Relaxed structures from a DFT study of the N-terminated rock-salt TaN(111) / C54 TiSi2(001) junction

They can include metastable forms and reference structures, such as a clean host or a free molecule. Learned potentials proposed many of the starting structures, and made any amorphous part.

The stack (28 N, 30 Si, 28 Ta and 15 Ti atoms), relaxed in r2SCAN under constraints:
101
Lattice="8.2451 0 0 -4.141 7.1297 0 0 0 33" pbc="T T F"
Ta 1.765 0.355 6.5
Ta 7.063 1.373 6.5
Ta 4.116 2.392 6.5
Ta 1.168 3.411 6.5
Ta -1.779 4.429 6.5
Ta 3.519 5.448 6.5
Ta 0.572 6.466 6.5
N 3.531 0.693 7.766
N 0.584 1.711 7.766
N 5.882 2.73 7.766
N 2.934 3.748 7.766
N -0.013 4.767 7.766
N -2.96 5.785 7.766
N 2.338 6.804 7.766
Ta -0.001 0.012 9.032
Ta 5.297 1.03 9.032
Ta 2.35 2.049 9.032
Ta -0.597 3.067 9.032
Ta 4.7 4.086 9.032
Ta 1.753 5.104 9.032
Ta -1.194 6.123 9.032
N 6.978 1.358 10.195
N 3.483 5.33 10.235
N 1.863 0.429 10.317
N 4.134 2.404 10.302
N 1.325 3.378 10.308
N -1.882 4.398 10.29
N 0.599 6.571 10.316
Ta -0.007 4.753 11.368
Ta 0.448 1.748 11.486
Ta -3.04 5.875 11.506
Ta 2.494 6.776 11.559
Ta 5.965 2.688 11.676
Ta 3.015 3.77 11.736
Ta 3.625 0.783 11.779
N 2.243 1.988 12.787
N 4.977 4.203 12.834
N 1.587 5.236 12.78
N -1.186 6.108 12.78
N 0.162 0.103 12.876
N 5.369 0.86 12.889
N -0.54 3.23 12.892
Ta 3.498 5.419 13.918
Ta 7.095 1.406 13.977
Ta 4.224 2.485 13.956
Ta 1.341 3.456 14.002
Ta 1.96 0.364 14.263
Ta -1.571 4.655 14.414
Ta 0.479 6.463 14.36
N -3.085 5.837 15.029
N 0.587 1.749 15.16
N 6.059 2.7 15.211
N 3.63 1.024 15.339
N 3.058 3.753 15.27
N 2.38 6.808 15.266
N 0.374 4.593 15.435
Ti 5.301 1.061 16.673
Si -0.224 5.632 16.839
Si 0.346 1.174 16.867
Si -1.923 3.456 16.905
Ti 1.36 3.481 16.908
Si 3.907 3.628 16.92
Si 2.976 6.388 16.942
Si 2.742 1.156 17.007
Ti -2.772 5.891 17.009
Ti -0.738 2.338 18.924
Si 4.771 2.361 19.029
Si 0.667 4.763 19.013
Ti 3.347 4.773 19.032
Si 1.896 7.056 19.025
Si 1.991 2.312 19.125
Si -2.162 4.669 19.144
Ti -0.745 7.058 19.057
Si -3.462 7.126 19.16
Si 6.108 2.29 21.144
Si 4.773 0.016 21.204
Ti 3.388 2.335 21.208
Si 0.623 2.369 21.17
Ti -0.737 4.708 21.188
Si 1.964 4.662 21.189
Si 4.748 4.727 21.197
Si -2.133 7.067 21.207
Ti 3.331 7.086 21.199
Ti 1.318 1.146 23.338
Si 4.049 1.115 23.338
Si 6.832 1.176 23.338
Si -0.08 3.492 23.338
Ti 5.434 3.522 23.338
Si 2.703 3.552 23.338
Si -1.426 5.929 23.338
Ti 1.305 5.899 23.338
Si 4.036 5.869 23.338
Si -0.074 1.115 25.47
Ti 5.44 1.146 25.47
Si 2.709 1.176 25.47
Ti 1.312 3.522 25.47
Si 4.043 3.492 25.47
Si -1.419 3.552 25.47
Ti -2.817 5.899 25.47
Si -0.086 5.869 25.47
Si 2.697 5.929 25.47

The stack (28 N, 30 Si, 28 Ta and 15 Ti atoms), relaxed in r2SCAN under constraints:
101
Lattice="8.2451 0 0 -4.141 7.1297 0 0 0 33" pbc="T T F"
Ta 1.765 0.355 6.5
Ta 7.063 1.373 6.5
Ta 4.116 2.392 6.5
Ta 1.168 3.411 6.5
Ta -1.779 4.429 6.5
Ta 3.519 5.448 6.5
Ta 0.572 6.466 6.5
N 3.531 0.693 7.766
N 0.584 1.711 7.766
N 5.882 2.73 7.766
N 2.934 3.748 7.766
N -0.013 4.767 7.766
N -2.96 5.785 7.766
N 2.338 6.804 7.766
Ta -0.001 0.012 9.032
Ta 5.297 1.03 9.032
Ta 2.35 2.049 9.032
Ta -0.597 3.067 9.032
Ta 4.7 4.086 9.032
Ta 1.753 5.104 9.032
Ta -1.194 6.123 9.032
N 3.573 5.484 10.209
N 1.793 0.355 10.279
N 7.119 1.248 10.305
N 3.993 2.358 10.324
N 1.128 3.278 10.275
N -1.774 4.558 10.315
N 0.534 6.544 10.27
Ta 5.888 2.714 11.358
Ta 2.841 3.885 11.494
Ta 0.126 4.777 11.535
Ta 2.315 6.684 11.629
Ta 3.496 0.66 11.722
Ta 0.61 1.624 11.711
Ta -3.064 5.875 11.661
N 4.72 4.035 12.736
N 5.464 1.107 12.767
N 2.245 2.217 12.839
N -0.645 3.055 12.802
N -1.221 5.906 12.793
N 8.068 0.133 12.96
N 1.675 4.935 12.998
Ta 4.028 2.273 13.942
Ta 1.815 0.274 13.969
Ta 3.51 5.441 13.969
Ta 0.567 6.552 13.962
Ta -1.657 4.351 14.241
Ta 7.215 1.534 14.444
Ta 1.006 3.347 14.416
N 5.673 2.733 15.031
N -3.039 5.72 15.14
N 2.401 6.716 15.224
N 3.58 0.642 15.275
N 2.918 3.711 15.278
N -0.017 5.027 15.313
N 0.892 1.441 15.425
Ti 1.644 5.091 16.686
Si 0.289 2.525 16.844
Si 6.839 0.344 16.913
Ti 1.875 0.391 16.928
Si 4.994 5.198 16.871
Si 4.416 0.487 16.952
Ti 5.975 2.773 17.027
Si 3.491 3.31 16.954
Si -0.882 5.195 17.024
Ti 3.879 6.359 18.927
Si 1.175 1.665 19.02
Ti 3.856 1.675 19.043
Si 2.396 3.953 19.036
Ti -0.242 3.959 19.077
Si -1.639 6.336 19.14
Si 1.141 6.383 19.052
Si 6.598 1.563 19.155
Si 5.291 4.017 19.172
Ti -0.227 1.607 21.202
Si 2.472 1.56 21.201
Si 5.258 1.624 21.207
Si -1.626 3.968 21.221
Si 1.139 4.043 21.218
Ti 3.838 3.983 21.21
Si 2.479 6.318 21.157
Si -3.01 6.398 21.181
Ti -0.245 6.363 21.225
Si 0.428 0.391 23.351
Ti 5.942 0.421 23.351
Si 3.211 0.451 23.351
Si -0.917 2.828 23.351
Ti 1.814 2.798 23.351
Si 4.545 2.767 23.351
Si 0.416 5.144 23.351
Ti -2.315 5.174 23.351
Si 3.199 5.204 23.351
Ti 1.82 0.421 25.483
Si 4.551 0.391 25.483
Si 7.334 0.451 25.483
Si 0.422 2.767 25.483
Si 3.205 2.828 25.483
Ti 5.936 2.798 25.483
Si 4.539 5.144 25.483
Si -0.923 5.204 25.483
Ti 1.808 5.174 25.483

The stack (28 N, 30 Si, 28 Ta and 15 Ti atoms), relaxed in r2SCAN under constraints:
101
Lattice="8.2451 0 0 -4.141 7.1297 0 0 0 33" pbc="T T F"
Ta 1.765 0.355 6.5
Ta 7.063 1.373 6.5
Ta 4.116 2.392 6.5
Ta 1.168 3.411 6.5
Ta -1.779 4.429 6.5
Ta 3.519 5.448 6.5
Ta 0.572 6.466 6.5
N 3.531 0.693 7.766
N 0.584 1.711 7.766
N 5.882 2.73 7.766
N 2.934 3.748 7.766
N -0.013 4.767 7.766
N -2.96 5.785 7.766
N 2.338 6.804 7.766
Ta -0.001 0.012 9.032
Ta 5.297 1.03 9.032
Ta 2.35 2.049 9.032
Ta -0.597 3.067 9.032
Ta 4.7 4.086 9.032
Ta 1.753 5.104 9.032
Ta -1.194 6.123 9.032
N 1.826 0.312 10.187
N 4.219 2.396 10.243
N 7.017 1.515 10.31
N 1.052 3.449 10.322
N -1.806 4.448 10.311
N 3.574 5.332 10.284
N 0.445 6.449 10.329
Ta 2.341 6.799 11.349
Ta 0.61 1.58 11.512
Ta 2.875 3.605 11.538
Ta 3.436 0.841 11.604
Ta -3.008 5.914 11.637
Ta 5.828 2.792 11.723
Ta -0.143 4.766 11.798
N 5.272 0.806 12.749
N -0.471 3.01 12.838
N 4.468 4.273 12.81
N 1.762 5.1 12.768
N 2.128 2.165 12.934
N -1.151 6.239 12.866
N 3.918 7.117 12.89
Ta 4.128 2.354 13.888
Ta 1.718 0.372 14.005
Ta 6.913 1.488 13.98
Ta -1.944 4.429 13.992
Ta 0.541 6.321 14.284
Ta 1.066 3.562 14.404
Ta 3.254 5.479 14.354
N 2.997 3.627 15.017
N 3.52 0.688 15.204
N -3.061 5.913 15.248
N 0.487 1.678 15.282
N 5.812 2.784 15.27
N 2.212 7.119 15.311
N -0.466 4.671 15.391
Ti -1.274 6.2 16.693
Ti 7.005 1.393 16.83
Si 1.694 6.206 16.839
Si 3.71 1.418 16.898
Si 1.3 1.464 16.946
Si 5.268 3.252 16.95
Si 4.324 6.102 16.919
Ti 2.753 3.82 17.01
Si 0.25 4.049 16.971
Ti 4.825 0.24 18.945
Si 2.107 0.222 19.041
Ti 4.837 4.885 19.014
Si -0.741 4.953 19.022
Si 7.57 0.163 19.053
Ti 0.674 2.604 19.066
Si 6.297 2.636 19.055
Si 2.1 5.021 19.121
Si 3.373 2.548 19.17
Si 3.439 0.174 21.148
Ti 0.71 0.208 21.192
Si 6.215 0.252 21.152
Si -0.689 2.538 21.206
Si 2.072 2.609 21.213
Ti 4.846 2.586 21.193
Si 3.443 4.936 21.187
Si -2.027 5.02 21.181
Ti 0.677 4.973 21.185
Si 0.035 1.429 23.331
Ti 2.766 1.399 23.331
Si 5.497 1.369 23.331
Si 1.368 3.746 23.331
Ti -1.363 3.776 23.331
Si 4.151 3.806 23.331
Si -2.761 6.122 23.331
Si 0.022 6.183 23.331
Ti 2.753 6.152 23.331
Si 1.374 1.369 25.463
Si 4.157 1.429 25.463
Ti 6.888 1.399 25.463
Si 5.49 3.746 25.463
Si 0.028 3.806 25.463
Ti 2.759 3.776 25.463
Si 1.362 6.122 25.463
Ti -1.369 6.152 25.463
Si 4.145 6.183 25.463

The stack (28 N, 28 Si, 28 Ta and 14 Ti atoms), relaxed in r2SCAN under constraints:
98
Lattice="8.2451 0 0 -4.141 7.1297 0 0 0 33" pbc="T T F"
Ta 1.765 0.355 6.5
Ta 7.063 1.373 6.5
Ta 4.116 2.392 6.5
Ta 1.168 3.411 6.5
Ta -1.779 4.429 6.5
Ta 3.519 5.448 6.5
Ta 0.572 6.466 6.5
N 3.531 0.693 7.766
N 0.584 1.711 7.766
N 5.882 2.73 7.766
N 2.934 3.748 7.766
N -0.013 4.767 7.766
N -2.96 5.785 7.766
N 2.338 6.804 7.766
Ta -0.001 0.012 9.032
Ta 5.297 1.03 9.032
Ta 2.35 2.049 9.032
Ta -0.597 3.067 9.032
Ta 4.7 4.086 9.032
Ta 1.753 5.104 9.032
Ta -1.194 6.123 9.032
N 7.003 1.35 10.244
N -1.812 4.354 10.182
N 1.644 0.487 10.286
N 4.17 2.475 10.345
N 1.276 3.449 10.302
N 3.524 5.426 10.348
N 0.7 6.373 10.314
Ta 3.534 0.595 11.372
Ta 0.434 1.845 11.545
Ta -2.771 5.841 11.474
Ta -0.115 4.67 11.557
Ta 6.032 2.784 11.665
Ta 2.415 6.893 11.711
Ta 2.926 3.75 11.8
N 2.338 1.938 12.724
N 0.222 0.059 12.802
N 5.156 1.159 12.774
N 4.776 4.192 12.808
N 1.645 5.108 12.76
N -1.144 6.156 12.871
N -0.429 3.083 13.054
Ta 0.685 6.532 14.031
Ta 7.061 1.296 14.073
Ta 4.017 2.529 14.108
Ta -1.802 4.304 14.125
Ta 3.477 5.596 14.059
Ta 1.942 0.546 14.245
Ta 1.396 3.404 14.199
N -2.943 5.884 15.051
N 5.9 2.685 15.221
N 3.655 0.741 15.287
N 0.6 1.72 15.347
N 0.121 4.845 15.259
N 2.395 6.848 15.39
N 3.113 3.906 15.492
Ti 5.343 1.103 16.356
Ti 1.911 5.252 16.521
Si -2.794 5.7 16.784
Si -0.691 4.795 16.857
Si 0.177 1.699 17.086
Si 4.03 3.641 17.051
Si 1.261 6.596 18.672
Si 6.757 1.741 18.82
Si -1.351 6.535 18.818
Ti 4.151 6.501 18.769
Si 1.586 1.705 18.905
Ti 4.167 1.821 18.921
Ti 0.068 3.984 18.944
Si 2.62 4.077 18.88
Si 5.729 4.093 18.969
Si 2.722 6.442 20.925
Ti 0.036 1.711 20.98
Si 5.562 1.754 21.03
Ti 4.162 4.123 20.984
Si -2.677 6.501 20.959
Ti 0.046 6.474 20.994
Si 2.795 1.681 21.06
Si -1.336 4.081 21.069
Si 1.421 4.151 21.059
Si 0.719 0.511 23.162
Ti 6.233 0.541 23.162
Si 3.502 0.571 23.162
Si -0.626 2.948 23.162
Ti 2.105 2.918 23.162
Si 4.836 2.888 23.162
Ti -2.024 5.294 23.162
Si 0.707 5.264 23.162
Si 3.49 5.325 23.162
Ti 2.111 0.541 25.294
Si 4.842 0.511 25.294
Si 7.625 0.571 25.294
Si 0.713 2.888 25.294
Si 3.496 2.948 25.294
Ti 6.227 2.918 25.294
Si -0.633 5.325 25.294
Ti 2.098 5.294 25.294
Si 4.829 5.264 25.294

The stack (28 N, 28 Si, 28 Ta and 14 Ti atoms), relaxed in r2SCAN under constraints:
98
Lattice="8.2451 0 0 -4.141 7.1297 0 0 0 33" pbc="T T F"
Ta 1.765 0.355 6.5
Ta 7.063 1.373 6.5
Ta 4.116 2.392 6.5
Ta 1.168 3.411 6.5
Ta -1.779 4.429 6.5
Ta 3.519 5.448 6.5
Ta 0.572 6.466 6.5
N 3.531 0.693 7.766
N 0.584 1.711 7.766
N 5.882 2.73 7.766
N 2.934 3.748 7.766
N -0.013 4.767 7.766
N -2.96 5.785 7.766
N 2.338 6.804 7.766
Ta -0.001 0.012 9.032
Ta 5.297 1.03 9.032
Ta 2.35 2.049 9.032
Ta -0.597 3.067 9.032
Ta 4.7 4.086 9.032
Ta 1.753 5.104 9.032
Ta -1.194 6.123 9.032
N 0.539 6.403 10.213
N 1.791 0.405 10.33
N 7.144 1.423 10.322
N 4.029 2.242 10.262
N 1.149 3.435 10.328
N -1.608 4.439 10.286
N 3.396 5.567 10.28
Ta 5.755 2.828 11.444
Ta -3.013 5.705 11.421
Ta 3.078 3.782 11.488
Ta 2.187 6.932 11.55
Ta 3.642 0.57 11.685
Ta 0.633 1.724 11.77
Ta -0.014 4.927 11.756
N -0.708 3.137 12.724
N 2.556 2.096 12.803
N 1.851 5.125 12.791
N 4.061 7.022 12.759
N 5.356 1.192 12.899
N 4.743 4.09 12.905
N -1.425 6.171 12.871
Ta 1.143 3.398 13.964
Ta 0.513 6.501 14.034
Ta 1.669 0.495 14.097
Ta 7.206 1.409 14.057
Ta -1.657 4.471 14.129
Ta 3.463 5.359 14.16
Ta 4.177 2.356 14.289
N 5.93 2.763 15.199
N 2.924 3.784 15.239
N -3.009 5.819 15.216
N 2.364 6.799 15.17
N 0.036 4.765 15.289
N 3.451 0.683 15.391
N 0.568 1.739 15.396
Ti 2.237 2.309 16.431
Ti -0.845 2.589 16.59
Si 6.609 0.063 16.916
Si 0.723 4.594 16.941
Si -3.031 5.901 16.986
Si 3.328 0 17.091
Si 6.363 1.577 18.748
Si 2.299 3.832 18.734
Ti 0.848 1.346 18.816
Si 3.612 1.62 18.752
Si -0.551 3.776 18.815
Ti 5.003 3.869 18.785
Si 3.533 6.065 18.802
Ti 0.879 6.254 18.789
Si -1.703 5.947 19.069
Si -0.545 1.406 20.934
Ti 5.01 1.449 20.927
Si 2.272 1.457 20.925
Ti 0.882 3.796 20.941
Si 3.586 3.794 20.941
Si -1.842 3.843 20.961
Ti -3.271 6.2 20.964
Si -0.431 6.181 21.043
Si 2.261 6.26 20.98
Si 5.68 0.229 23.113
Si 0.219 0.289 23.113
Ti 2.949 0.259 23.113
Ti -1.179 2.636 23.113
Si 1.552 2.606 23.113
Si 4.335 2.666 23.113
Si -2.577 4.982 23.113
Si 0.206 5.043 23.113
Ti 2.937 5.012 23.113
Si 1.558 0.229 25.245
Si 4.341 0.289 25.245
Ti 7.072 0.259 25.245
Ti 2.943 2.636 25.245
Si 5.674 2.606 25.245
Si 0.212 2.666 25.245
Ti -1.185 5.012 25.245
Si 1.546 4.982 25.245
Si 4.329 5.043 25.245

The stack (28 N, 30 Si, 28 Ta and 15 Ti atoms), relaxed in r2SCAN under constraints:
101
Lattice="8.2451 0 0 -4.141 7.1297 0 0 0 33" pbc="T T F"
Ta 1.765 0.355 6.5
Ta 7.063 1.373 6.5
Ta 4.116 2.392 6.5
Ta 1.168 3.411 6.5
Ta -1.779 4.429 6.5
Ta 3.519 5.448 6.5
Ta 0.572 6.466 6.5
N 3.531 0.693 7.766
N 0.584 1.711 7.766
N 5.882 2.73 7.766
N 2.934 3.748 7.766
N -0.013 4.767 7.766
N -2.96 5.785 7.766
N 2.338 6.804 7.766
Ta -0.001 0.012 9.032
Ta 5.297 1.03 9.032
Ta 2.35 2.049 9.032
Ta -0.597 3.067 9.032
Ta 4.7 4.086 9.032
Ta 1.753 5.104 9.032
Ta -1.194 6.123 9.032
N 3.489 5.455 10.147
N 1.786 0.332 10.309
N 7.103 1.354 10.278
N 3.971 2.315 10.314
N 1.145 3.315 10.317
N -1.586 4.511 10.315
N 0.593 6.512 10.303
Ta 5.811 2.795 11.347
Ta -3.072 5.621 11.521
Ta 2.908 3.901 11.58
Ta 2.513 6.75 11.624
Ta 3.493 0.62 11.74
Ta 0.559 1.568 11.72
Ta 0.197 4.804 11.675
N 5.423 1.027 12.719
N -0.661 3.097 12.664
N 2.323 2.185 12.791
N -1.286 5.993 12.782
N 4.722 4.032 12.9
N 2.026 5.165 13.048
N 4.164 6.841 13
Ta 1.821 0.388 14.049
Ta 7.208 1.38 13.969
Ta 4.115 2.222 14.024
Ta 0.586 6.449 14.042
Ta 1.078 3.485 14.066
Ta -1.586 4.42 14.144
Ta 3.596 5.445 14.623
N 5.887 2.729 15.099
N 2.333 6.889 15.133
N 3.008 3.56 15.24
N 3.552 0.673 15.272
N 0.642 1.688 15.272
N -2.723 5.815 15.381
N 0.113 4.759 15.468
Ti -0.931 6.194 16.54
Ti 2.406 1.931 16.715
Si 6 2.513 16.832
Si -0.06 1.835 17.017
Si 3.165 4.225 17.03
Si -3.417 5.945 17.129
Ti 2.414 6.645 17.123
Si 0.778 4.24 17.157
Si 4.581 0.868 17.655
Ti 4.575 3.096 18.979
Si -2.164 5.338 19.135
Ti 0.429 0.652 19.157
Si -0.95 3.105 19.201
Si 1.819 3.091 19.249
Si 2.952 0.564 19.264
Si 3.114 5.411 19.289
Ti 0.436 5.534 19.253
Si 6.117 0.764 19.408
Si 3.197 3.01 21.303
Si 5.953 3.102 21.32
Ti 4.59 5.439 21.328
Ti 4.528 0.664 21.373
Si 7.375 0.67 21.422
Si 1.81 0.76 21.407
Ti 0.437 3.056 21.386
Si -0.976 5.374 21.382
Si 1.813 5.453 21.392
Si 1.107 1.837 23.519
Si 3.89 1.898 23.519
Ti 6.621 1.867 23.519
Ti 2.493 4.244 23.519
Si 5.224 4.214 23.519
Si -0.238 4.274 23.519
Ti -1.636 6.621 23.519
Si 1.095 6.59 23.519
Si 3.878 6.651 23.519
Si 5.23 1.837 25.651
Si -0.232 1.898 25.651
Ti 2.499 1.867 25.651
Ti -1.63 4.244 25.651
Si 1.101 4.214 25.651
Si 3.884 4.274 25.651
Si -3.028 6.59 25.651
Ti 2.486 6.621 25.651
Si -0.245 6.651 25.651

One of the parted halves (28 N and 28 Ta atoms), relaxed in r2SCAN with the first 21 atoms held:
56
Lattice="8.2451 0 0 -4.141 7.1297 0 0 0 33" pbc="T T F"
Ta 1.765 0.355 6.5
Ta 7.063 1.373 6.5
Ta 4.116 2.392 6.5
Ta 1.168 3.411 6.5
Ta -1.779 4.429 6.5
Ta 3.519 5.448 6.5
Ta 0.572 6.466 6.5
N 3.531 0.693 7.766
N 0.584 1.711 7.766
N 5.882 2.73 7.766
N 2.934 3.748 7.766
N -0.013 4.767 7.766
N -2.96 5.785 7.766
N 2.338 6.804 7.766
Ta -0.001 0.012 9.032
Ta 5.297 1.03 9.032
Ta 2.35 2.049 9.032
Ta -0.597 3.067 9.032
Ta 4.7 4.086 9.032
Ta 1.753 5.104 9.032
Ta -1.194 6.123 9.032
N 7.068 1.363 10.199
N 1.615 0.443 10.286
N 4.244 2.35 10.29
N 1.074 3.321 10.3
N -1.782 4.248 10.275
N 3.477 5.574 10.304
N 0.725 6.537 10.276
Ta 2.939 3.736 11.342
Ta 3.429 0.628 11.409
Ta -0.023 4.888 11.418
Ta -2.857 5.709 11.405
Ta 0.423 1.696 11.697
Ta 5.978 2.595 11.686
Ta 2.381 6.953 11.698
N 5.061 1.003 12.846
N 2.331 2.06 12.756
N -0.534 3.286 12.845
N 4.697 4.064 12.754
N 1.765 5.109 12.755
N -1.201 6.127 12.801
N -4.012 6.973 12.816
Ta 7.051 1.374 13.938
Ta 1.65 0.379 14.228
Ta 3.485 5.528 14.229
Ta 4.129 2.391 14.252
Ta 1.106 3.414 14.252
Ta -1.769 4.382 14.261
Ta 0.568 6.561 14.266
N 2.919 3.764 15.025
N 3.462 0.709 15.099
N 0.624 1.752 15.116
N 5.822 2.773 15.107
N -0.016 4.816 15.1
N -2.955 5.761 15.082
N 2.296 6.755 15.121

One of the parted halves (30 Si and 15 Ti atoms), relaxed in r2SCAN with the first 18 atoms held:
45
Lattice="8.2451 0 0 -4.141 7.1297 0 0 0 33" pbc="T T F"
Si 0.719 0.511 23.162
Ti 6.233 0.541 23.162
Si 3.502 0.571 23.162
Si -0.626 2.948 23.162
Ti 2.105 2.918 23.162
Si 4.836 2.888 23.162
Ti -2.024 5.294 23.162
Si 0.707 5.264 23.162
Si 3.49 5.325 23.162
Ti 2.111 0.541 25.294
Si 4.842 0.511 25.294
Si 7.625 0.571 25.294
Si 0.713 2.888 25.294
Si 3.496 2.948 25.294
Ti 6.227 2.918 25.294
Si -0.633 5.325 25.294
Ti 2.098 5.294 25.294
Si 4.829 5.264 25.294
Si 4.89 0.431 16.762
Ti 2.112 0.541 16.761
Si 7.587 0.641 16.755
Si 0.748 2.828 16.752
Ti 6.225 2.917 16.759
Si 3.446 3.027 16.762
Si 4.876 5.199 16.758
Ti 2.099 5.295 16.757
Si -0.673 5.382 16.755
Ti 4.168 1.729 18.853
Si 6.899 1.698 18.894
Si 1.438 1.762 18.893
Ti 0.039 4.105 18.861
Si 2.768 4.08 18.898
Si 5.555 4.135 18.896
Si -1.357 6.452 18.894
Si 1.429 6.509 18.897
Ti 4.158 6.484 18.857
Ti 0.046 1.73 21.026
Si 2.78 1.687 21.019
Si 5.557 1.772 21.019
Si -1.35 4.063 21.022
Si 1.429 4.148 21.022
Ti 4.163 4.106 21.026
Si 2.769 6.441 21.021
Si -2.698 6.526 21.02
Ti 0.034 6.482 21.026
